Relaxed structures from a DFT study of perovskite BaSnO3; (111) film at 0% biaxial strain

They can include metastable forms, forms that only their symmetry keeps from distorting, and reference structures, such as a clean host or a free molecule. Many lattices were held, and may come from another functional. Learned potentials proposed many of the starting structures, and made any amorphous part.

A crystal, started in the perovskite structure (BaSnO3), relaxed in PBEsol while clamped as a (111) film:
{"group": "Pm-3m", "cell": {"a": 4.122}, "sites": [["Ba", "1b", 0.5, 0.5, 0.5], ["O", "3d", 0, 0, 0.5], ["Sn", "1a", 0, 0, 0]]}

A crystal, started in the perovskite structure (BaSnO3), relaxed in PBEsol while clamped as a (111) film:
{"group": "C2/c", "cell": {"a": 10.092, "b": 5.83, "c": 5.827, "beta": 125.23}, "sites": [["Ba", "4e", 0, 0.25, 0.75], ["O", "4e", 0, 0.2667, 0.25], ["O", "8f", 0.2417, 0.0089, 0.2328], ["Sn", "4d", 0.25, 0.25, 0.5]]}

A crystal, started in the perovskite structure (BaSnO3), relaxed in r2SCAN+rVV10 while clamped as a (111) film:
{"group": "Pm-3m", "cell": {"a": 4.121}, "sites": [["Ba", "1b", 0.5, 0.5, 0.5], ["O", "3d", 0, 0, 0.5], ["Sn", "1a", 0, 0, 0]]}

A crystal, started in the perovskite structure (BaSnO3), relaxed in LDA while clamped as a (111) film:
{"group": "C2/c", "cell": {"a": 10.004, "b": 5.777, "c": 5.776, "beta": 125.25}, "sites": [["Ba", "4e", 0, 0.25, 0.75], ["O", "4e", 0, 0.2616, 0.25], ["O", "8f", 0.2442, 0.0063, 0.2379], ["Sn", "4d", 0.25, 0.25, 0.5]]}
